Relaxed structures: Pm-3m BaZrO3(100) on Cmcm InBr(010)

5 cells of BaZrO3(100) on 4 of InBr(010), with [02-1] along [100]; the film is strained by −3.2% and −4.1% in the plane and +2.2% along its normal. The learned potential PET-MAD placed the film on the substrate, for up to three pairs of terminations. DFT then relaxed up to 6 Å on each side of the interface, with the rest of the substrate held and the rest of the film rigid, and the same atoms of each slab alone.

The interface (25 Ba, 32 Br, 32 In, 75 O and 25 Zr atoms), relaxed in r2SCAN+rVV10:
189
Lattice="8.9983 0 0 0 9.0797 0 0 0 57.6" pbc="T T F"
In 0.002 3.402 6.874
In 4.501 3.402 6.874
In 0.002 7.942 6.874
In 4.501 7.942 6.874
Br 2.249 1.142 7.462
Br 6.748 1.142 7.462
Br 2.249 5.682 7.462
Br 6.748 5.682 7.462
Br 0 3.412 9.865
Br 4.5 3.412 9.865
Br 0 7.952 9.865
Br 4.5 7.952 9.865
In 2.25 1.138 10.446
In 6.75 1.138 10.446
In 2.25 5.678 10.446
In 6.75 5.678 10.446
In 2.25 3.405 13.018
In 6.749 3.405 13.018
In 2.25 7.945 13.018
In 6.749 7.945 13.018
Br 0 1.135 13.611
Br 4.499 1.135 13.611
Br 0 5.675 13.611
Br 4.499 5.675 13.611
Br 2.25 3.405 16.003
Br 6.749 3.405 16.003
Br 2.25 7.945 16.003
Br 6.749 7.945 16.003
In 0 1.135 16.596
In 4.499 1.135 16.596
In 0 5.675 16.596
In 4.499 5.675 16.596
In 0 3.405 19.125
In 4.499 3.405 19.125
In 0 7.945 19.125
In 4.499 7.945 19.125
Br 2.25 1.135 19.719
Br 6.749 1.135 19.719
Br 2.25 5.675 19.719
Br 6.749 5.675 19.719
Br 0 3.405 22.11
Br 4.499 3.405 22.11
Br 0 7.945 22.11
Br 4.499 7.945 22.11
In 2.25 1.135 22.704
In 6.749 1.135 22.704
In 2.25 5.675 22.704
In 6.749 5.675 22.704
In 2.413 3.345 25.238
In 6.567 3.46 25.235
In 6.6 7.915 25.22
In 2.385 7.973 25.223
Br 4.621 1.114 25.804
Br 8.831 1.258 25.793
Br 0.155 5.545 25.792
Br 4.366 5.691 25.798
Br 6.861 7.605 28.082
Br 2.115 8.275 28.084
In 8.884 0.936 28.532
Br 2.165 2.813 28.539
Br 6.806 3.983 28.536
In 0.09 5.861 28.53
In 5.184 1.508 29.423
In 3.791 5.293 29.42
O 4.483 3.398 30.819
Zr 8.088 0.656 31.545
O 3.698 0.756 31.503
Zr 2.658 2.524 31.498
Zr 6.309 4.274 31.5
O 5.267 6.042 31.491
Zr 0.879 6.14 31.546
Zr 4.483 7.939 31.58
O 8.982 7.938 31.65
O 0.885 1.641 31.666
O 7.032 2.4 31.66
O 1.931 4.396 31.667
O 8.081 5.156 31.668
O 2.652 7.105 31.66
O 6.315 8.771 31.667
O 8.107 0.665 33.644
Ba 5.409 1.536 33.642
O 2.833 2.546 33.574
Ba 8.983 3.398 33.599
O 6.131 4.252 33.572
Ba 3.556 5.26 33.642
O 0.862 6.135 33.644
Ba 7.189 7.017 33.586
O 4.482 7.935 33.61
Ba 1.778 8.86 33.584
O 0.894 1.591 35.737
O 8.072 5.205 35.734
O 3.569 0.665 35.766
Zr 8.092 0.674 35.766
Zr 2.694 2.496 35.761
O 7.191 2.498 35.767
O 1.775 4.299 35.766
Zr 6.272 4.301 35.762
Zr 0.874 6.123 35.766
O 5.399 6.132 35.768
O 2.693 7.01 35.76
Zr 4.483 7.938 35.794
O 8.981 7.938 35.82
O 6.273 8.867 35.757
O 4.483 3.399 35.859
O 8.082 0.674 37.903
Ba 5.383 1.583 37.903
O 2.683 2.49 37.903
Ba 8.982 3.398 37.903
O 6.282 4.306 37.903
Ba 3.583 5.214 37.903
O 0.884 6.122 37.903
Ba 7.182 7.03 37.903
O 4.483 7.938 37.903
Ba 1.783 8.846 37.903
O 3.583 0.674 40.046
Zr 8.082 0.674 40.046
O 0.884 1.583 40.046
Zr 2.683 2.49 40.046
O 7.182 2.49 40.046
O 4.483 3.398 40.046
O 1.783 4.306 40.046
Zr 6.282 4.306 40.046
O 8.082 5.214 40.046
Zr 0.884 6.122 40.046
O 5.383 6.122 40.046
O 2.683 7.03 40.046
Zr 4.483 7.938 40.046
O 8.982 7.938 40.046
O 6.282 8.846 40.046
O 8.082 0.674 42.189
Ba 5.383 1.583 42.189
O 2.683 2.49 42.189
Ba 8.982 3.398 42.189
O 6.282 4.306 42.189
Ba 3.583 5.214 42.189
O 0.884 6.122 42.189
Ba 7.182 7.03 42.189
O 4.483 7.938 42.189
Ba 1.783 8.846 42.189
O 3.583 0.674 44.332
Zr 8.082 0.674 44.332
O 0.884 1.583 44.332
Zr 2.683 2.49 44.332
O 7.182 2.49 44.332
O 4.483 3.398 44.332
O 1.783 4.306 44.332
Zr 6.282 4.306 44.332
O 8.082 5.214 44.332
Zr 0.884 6.122 44.332
O 5.383 6.122 44.332
O 2.683 7.03 44.332
Zr 4.483 7.938 44.332
O 8.982 7.938 44.332
O 6.282 8.846 44.332
Ba 5.384 1.583 46.446
Ba 8.984 3.398 46.446
Ba 3.585 5.214 46.446
Ba 7.184 7.03 46.446
Ba 1.785 8.846 46.446
O 8.082 0.674 46.463
O 2.683 2.49 46.463
O 6.282 4.306 46.463
O 0.883 6.122 46.463
O 4.483 7.937 46.463
O 3.573 0.668 48.629
Zr 8.081 0.673 48.644
O 0.881 1.577 48.622
Zr 2.682 2.489 48.644
O 7.172 2.484 48.629
O 4.481 3.393 48.622
O 1.773 4.3 48.629
Zr 6.281 4.305 48.644
O 8.08 5.209 48.622
Zr 0.882 6.121 48.644
O 5.372 6.116 48.629
O 2.681 7.025 48.622
Zr 4.481 7.937 48.644
O 8.972 7.932 48.629
O 6.28 8.841 48.622
Ba 5.385 1.584 50.645
Ba 8.985 3.4 50.645
Ba 3.586 5.216 50.645
Ba 7.185 7.032 50.645
Ba 1.786 8.848 50.645
O 8.077 0.668 50.733
O 2.678 2.484 50.733
O 6.277 4.3 50.733
O 0.878 6.116 50.733
O 4.477 7.932 50.733

The strained slab of Pm-3m BaZrO3(100) alone (25 Ba, 75 O and 25 Zr atoms), relaxed in r2SCAN+rVV10:
125
Lattice="8.9983 0 0 0 9.0797 0 0 0 33.6" pbc="T T F"
O 0.883 1.582 7.046
O 4.482 3.398 7.049
O 8.081 5.216 7.046
O 2.681 7.031 7.047
O 6.282 8.846 7.053
Zr 8.082 0.676 7.335
Zr 2.682 2.491 7.335
Zr 6.282 4.307 7.335
Zr 0.882 6.123 7.335
Zr 4.481 7.939 7.335
O 3.582 0.675 7.507
O 7.182 2.491 7.507
O 1.782 4.307 7.508
O 5.381 6.123 7.507
O 8.981 7.939 7.508
Ba 5.382 1.584 9.347
Ba 8.98 3.4 9.35
Ba 3.582 5.215 9.348
Ba 7.18 7.032 9.346
Ba 1.782 8.848 9.348
O 8.082 0.676 9.381
O 2.681 2.491 9.381
O 6.282 4.308 9.381
O 0.882 6.124 9.382
O 4.48 7.939 9.381
Zr 8.081 0.676 11.541
O 0.882 1.584 11.488
Zr 2.682 2.492 11.541
O 4.482 3.398 11.487
Zr 6.281 4.308 11.541
O 8.082 5.213 11.489
Zr 0.882 6.124 11.541
O 2.683 7.029 11.489
Zr 4.481 7.94 11.541
O 6.281 8.848 11.487
O 3.58 0.675 11.585
O 7.181 2.491 11.585
O 1.782 4.308 11.584
O 5.383 6.124 11.584
O 8.98 7.939 11.585
O 8.081 0.676 13.668
Ba 5.381 1.584 13.668
O 2.682 2.492 13.668
Ba 8.98 3.4 13.668
O 6.281 4.308 13.668
Ba 3.581 5.216 13.668
O 0.882 6.124 13.668
Ba 7.181 7.032 13.668
O 4.481 7.94 13.668
Ba 1.782 8.848 13.668
O 3.581 0.676 15.811
Zr 8.081 0.676 15.811
O 0.882 1.584 15.811
Zr 2.682 2.492 15.811
O 7.181 2.492 15.811
O 4.481 3.4 15.811
O 1.782 4.308 15.811
Zr 6.281 4.308 15.811
O 8.081 5.216 15.811
Zr 0.882 6.124 15.811
O 5.381 6.124 15.811
O 2.682 7.032 15.811
Zr 4.481 7.94 15.811
O 8.98 7.94 15.811
O 6.281 8.848 15.811
O 8.081 0.676 17.954
Ba 5.381 1.584 17.954
O 2.682 2.492 17.954
Ba 8.98 3.4 17.954
O 6.281 4.308 17.954
Ba 3.581 5.216 17.954
O 0.882 6.124 17.954
Ba 7.181 7.032 17.954
O 4.481 7.94 17.954
Ba 1.782 8.848 17.954
O 3.581 0.676 20.096
Zr 8.081 0.676 20.096
O 0.882 1.584 20.096
Zr 2.682 2.492 20.096
O 7.181 2.492 20.096
O 4.481 3.4 20.096
O 1.782 4.308 20.096
Zr 6.281 4.308 20.096
O 8.081 5.216 20.096
Zr 0.882 6.124 20.096
O 5.381 6.124 20.096
O 2.682 7.032 20.096
Zr 4.481 7.94 20.096
O 8.98 7.94 20.096
O 6.281 8.848 20.096
O 8.081 0.676 22.228
Ba 5.383 1.584 22.211
O 2.682 2.491 22.228
Ba 8.982 3.4 22.211
O 6.281 4.308 22.228
Ba 3.583 5.216 22.211
O 0.882 6.123 22.228
Ba 7.182 7.032 22.211
O 4.481 7.939 22.228
Ba 1.783 8.848 22.211
O 3.571 0.67 24.394
Zr 8.079 0.675 24.409
O 0.88 1.579 24.387
Zr 2.68 2.491 24.409
O 7.17 2.486 24.394
O 4.479 3.395 24.387
O 1.771 4.302 24.394
Zr 6.279 4.307 24.409
O 8.078 5.211 24.387
Zr 0.88 6.123 24.409
O 5.371 6.118 24.394
O 2.679 7.027 24.387
Zr 4.48 7.939 24.409
O 8.97 7.934 24.394
O 6.279 8.843 24.387
Ba 5.384 1.586 26.41
Ba 8.983 3.402 26.41
Ba 3.584 5.218 26.41
Ba 7.183 7.034 26.41
Ba 1.784 8.85 26.41
O 8.075 0.67 26.498
O 2.676 2.486 26.498
O 6.275 4.302 26.498
O 0.876 6.118 26.498
O 4.476 7.934 26.498

The interface (25 Ba, 32 Br, 32 In, 75 O and 25 Zr atoms), relaxed in r2SCAN+rVV10:
189
Lattice="8.9983 0 0 0 9.0797 0 0 0 57.6" pbc="T T F"
In 0.002 3.402 6.735
In 4.501 3.402 6.735
In 0.002 7.942 6.735
In 4.501 7.942 6.735
Br 2.249 1.142 7.323
Br 6.748 1.142 7.323
Br 2.249 5.682 7.323
Br 6.748 5.682 7.323
Br 0 3.412 9.726
Br 4.5 3.412 9.726
Br 0 7.952 9.726
Br 4.5 7.952 9.726
In 2.25 1.138 10.306
In 6.75 1.138 10.306
In 2.25 5.678 10.306
In 6.75 5.678 10.306
In 2.25 3.405 12.878
In 6.749 3.405 12.878
In 2.25 7.945 12.878
In 6.749 7.945 12.878
Br 0 1.135 13.472
Br 4.499 1.135 13.472
Br 0 5.675 13.472
Br 4.499 5.675 13.472
Br 2.25 3.405 15.863
Br 6.749 3.405 15.863
Br 2.25 7.945 15.863
Br 6.749 7.945 15.863
In 0 1.135 16.457
In 4.499 1.135 16.457
In 0 5.675 16.457
In 4.499 5.675 16.457
In 0 3.405 18.986
In 4.499 3.405 18.986
In 0 7.945 18.986
In 4.499 7.945 18.986
Br 2.25 1.135 19.579
Br 6.749 1.135 19.579
Br 2.25 5.675 19.579
Br 6.749 5.675 19.579
Br 0 3.405 21.971
Br 4.499 3.405 21.971
Br 0 7.945 21.971
Br 4.499 7.945 21.971
In 2.25 1.135 22.565
In 6.749 1.135 22.565
In 2.25 5.675 22.565
In 6.749 5.675 22.565
In 6.66 3.474 25.092
In 6.837 7.865 25.098
In 2.459 3.586 25.241
In 2.034 7.748 25.251
Br 4.365 0.821 25.569
Br 0.131 1.442 25.58
Br 8.89 5.376 25.724
Br 4.602 5.965 25.723
Br 6.331 2.92 28.146
Br 7.15 8.415 28.16
In 4.32 0.407 28.375
In 0.167 1.867 28.388
Br 2.717 3.682 28.373
Br 1.764 7.65 28.384
In 5.055 5.307 29.168
In 8.425 6.024 29.168
O 4.897 4.674 31.335
O 8.582 6.649 31.335
Ba 0.495 0.176 31.494
Ba 3.985 2.074 31.497
O 1.27 2.831 31.536
Ba 7.632 3.674 31.545
Ba 2.24 5.666 31.498
Ba 5.843 7.66 31.543
O 3.209 8.495 31.538
O 6.735 1.125 31.553
O 6.74 5.659 33.374
O 3.139 3.869 33.514
O 0.444 4.767 33.538
O 4.032 6.559 33.538
O 1.34 7.456 33.516
Zr 6.738 1.124 33.606
Zr 1.337 2.933 33.572
O 5.806 2.936 33.591
Zr 4.945 4.766 33.576
Zr 8.531 6.562 33.575
Zr 3.14 8.395 33.573
O 7.665 8.388 33.587
O 4.963 0.173 33.741
O 2.238 1.123 33.708
O 8.514 2.071 33.739
O 4.96 4.779 35.706
Ba 2.239 5.665 35.749
O 8.516 6.549 35.706
Ba 0.447 0.227 35.757
O 6.738 1.124 35.783
Ba 4.033 2.022 35.756
O 1.36 2.988 35.769
Ba 7.651 3.825 35.77
Ba 5.825 7.504 35.771
O 3.117 8.339 35.769
O 4.938 0.216 37.887
O 2.239 1.124 37.887
Zr 6.738 1.124 37.887
O 8.538 2.032 37.887
Zr 1.339 2.94 37.887
O 5.838 2.94 37.887
O 3.139 3.848 37.887
O 0.439 4.756 37.887
Zr 4.938 4.756 37.887
O 6.738 5.664 37.887
O 4.038 6.572 37.887
Zr 8.538 6.572 37.887
O 1.339 7.48 37.887
Zr 3.139 8.388 37.887
O 7.638 8.388 37.887
Ba 0.439 0.216 40.029
O 6.738 1.124 40.029
Ba 4.038 2.032 40.029
O 1.339 2.94 40.029
Ba 7.638 3.848 40.029
O 4.938 4.756 40.029
Ba 2.239 5.664 40.029
O 8.538 6.572 40.029
Ba 5.838 7.48 40.029
O 3.139 8.388 40.029
O 4.938 0.216 42.172
O 2.239 1.124 42.172
Zr 6.738 1.124 42.172
O 8.538 2.032 42.172
Zr 1.339 2.94 42.172
O 5.838 2.94 42.172
O 3.139 3.848 42.172
O 0.439 4.756 42.172
Zr 4.938 4.756 42.172
O 6.738 5.664 42.172
O 4.038 6.572 42.172
Zr 8.538 6.572 42.172
O 1.339 7.48 42.172
Zr 3.139 8.388 42.172
O 7.638 8.388 42.172
Ba 0.439 0.216 44.315
O 6.738 1.124 44.315
Ba 4.038 2.032 44.315
O 1.339 2.94 44.315
Ba 7.638 3.848 44.315
O 4.938 4.756 44.315
Ba 2.239 5.664 44.315
O 8.538 6.572 44.315
Ba 5.838 7.48 44.315
O 3.139 8.388 44.315
O 2.229 1.119 46.411
Zr 6.736 1.124 46.44
Zr 1.337 2.94 46.44
O 5.829 2.934 46.411
O 0.43 4.75 46.411
Zr 4.936 4.756 46.44
O 4.029 6.566 46.411
Zr 8.536 6.572 46.44
Zr 3.137 8.388 46.44
O 7.628 8.382 46.411
O 4.938 0.209 46.477
O 8.537 2.025 46.477
O 3.138 3.841 46.477
O 6.738 5.657 46.477
O 1.339 7.473 46.477
Ba 0.442 0.22 48.634
O 6.738 1.121 48.594
Ba 4.041 2.036 48.634
O 1.339 2.937 48.594
Ba 7.641 3.852 48.634
O 4.939 4.753 48.594
Ba 2.242 5.667 48.634
O 8.538 6.569 48.594
Ba 5.841 7.483 48.634
O 3.139 8.385 48.594
O 2.24 1.121 50.522
O 5.839 2.937 50.522
O 0.44 4.753 50.522
O 4.04 6.569 50.522
O 7.639 8.385 50.522
Zr 6.738 1.125 50.637
Zr 1.339 2.94 50.637
Zr 4.939 4.756 50.637
Zr 8.538 6.572 50.637
Zr 3.139 8.388 50.637
O 4.942 0.209 50.867
O 8.542 2.025 50.867
O 3.143 3.841 50.867
O 6.742 5.657 50.867
O 1.343 7.473 50.867

The strained slab of Pm-3m BaZrO3(100) alone (25 Ba, 75 O and 25 Zr atoms), relaxed in r2SCAN+rVV10:
125
Lattice="8.9983 0 0 0 9.0797 0 0 0 33.6" pbc="T T F"
O 6.737 1.121 7.109
O 1.338 2.937 7.109
O 4.938 4.753 7.109
O 8.537 6.569 7.109
O 3.138 8.384 7.109
Ba 0.441 0.217 7.197
Ba 4.04 2.033 7.197
Ba 7.639 3.849 7.197
Ba 2.24 5.665 7.197
Ba 5.84 7.481 7.197
O 4.94 0.21 9.22
O 2.237 1.122 9.217
Zr 6.738 1.123 9.2
O 8.54 2.026 9.22
Zr 1.339 2.939 9.2
O 5.836 2.938 9.217
O 3.141 3.842 9.22
O 0.437 4.753 9.217
Zr 4.938 4.755 9.2
O 6.74 5.658 9.22
O 4.037 6.569 9.217
Zr 8.537 6.571 9.2
O 1.341 7.474 9.22
Zr 3.138 8.387 9.2
O 7.636 8.385 9.217
Ba 0.441 0.217 11.393
O 6.738 1.123 11.379
Ba 4.04 2.033 11.393
O 1.339 2.938 11.379
Ba 7.639 3.849 11.393
O 4.939 4.754 11.379
Ba 2.24 5.664 11.393
O 8.538 6.57 11.379
Ba 5.84 7.48 11.393
O 3.139 8.386 11.379
O 4.938 0.217 13.51
O 2.239 1.125 13.51
Zr 6.738 1.125 13.51
O 8.537 2.033 13.51
Zr 1.339 2.941 13.51
O 5.838 2.941 13.51
O 3.138 3.848 13.51
O 0.439 4.756 13.51
Zr 4.938 4.756 13.51
O 6.738 5.664 13.51
O 4.038 6.572 13.51
Zr 8.537 6.572 13.51
O 1.339 7.48 13.51
Zr 3.138 8.388 13.51
O 7.638 8.388 13.51
Ba 0.439 0.217 15.653
O 6.738 1.125 15.653
Ba 4.038 2.033 15.653
O 1.339 2.941 15.653
Ba 7.638 3.848 15.653
O 4.938 4.756 15.653
Ba 2.239 5.664 15.653
O 8.537 6.572 15.653
Ba 5.838 7.48 15.653
O 3.138 8.388 15.653
O 4.938 0.217 17.796
O 2.239 1.125 17.796
Zr 6.738 1.125 17.796
O 8.537 2.033 17.796
Zr 1.339 2.941 17.796
O 5.838 2.941 17.796
O 3.138 3.848 17.796
O 0.439 4.756 17.796
Zr 4.938 4.756 17.796
O 6.738 5.664 17.796
O 4.038 6.572 17.796
Zr 8.537 6.572 17.796
O 1.339 7.48 17.796
Zr 3.138 8.388 17.796
O 7.638 8.388 17.796
Ba 0.439 0.217 19.939
O 6.738 1.125 19.939
Ba 4.038 2.033 19.939
O 1.339 2.941 19.939
Ba 7.638 3.848 19.939
O 4.938 4.756 19.939
Ba 2.239 5.664 19.939
O 8.537 6.572 19.939
Ba 5.838 7.48 19.939
O 3.138 8.388 19.939
O 2.229 1.119 22.035
O 5.829 2.935 22.035
O 0.429 4.751 22.035
O 4.029 6.567 22.035
O 7.628 8.383 22.035
O 4.938 0.209 22.101
Zr 6.736 1.125 22.063
O 8.537 2.025 22.101
Zr 1.337 2.941 22.063
O 3.138 3.841 22.101
Zr 4.936 4.757 22.063
O 6.737 5.657 22.101
Zr 8.536 6.572 22.063
O 1.338 7.473 22.101
Zr 3.136 8.389 22.063
O 6.738 1.121 24.218
O 1.339 2.937 24.218
O 4.938 4.753 24.218
O 8.538 6.569 24.218
O 3.139 8.385 24.218
Ba 0.442 0.22 24.258
Ba 4.041 2.036 24.258
Ba 7.64 3.852 24.258
Ba 2.241 5.668 24.258
Ba 5.841 7.484 24.258
O 2.24 1.122 26.146
O 5.839 2.938 26.146
O 0.44 4.754 26.146
O 4.039 6.57 26.146
O 7.639 8.386 26.146
Zr 6.738 1.125 26.261
Zr 1.339 2.941 26.261
Zr 4.938 4.757 26.261
Zr 8.537 6.573 26.261
Zr 3.139 8.389 26.261
O 4.942 0.209 26.491
O 8.541 2.025 26.491
O 3.143 3.841 26.491
O 6.742 5.657 26.491
O 1.343 7.473 26.491
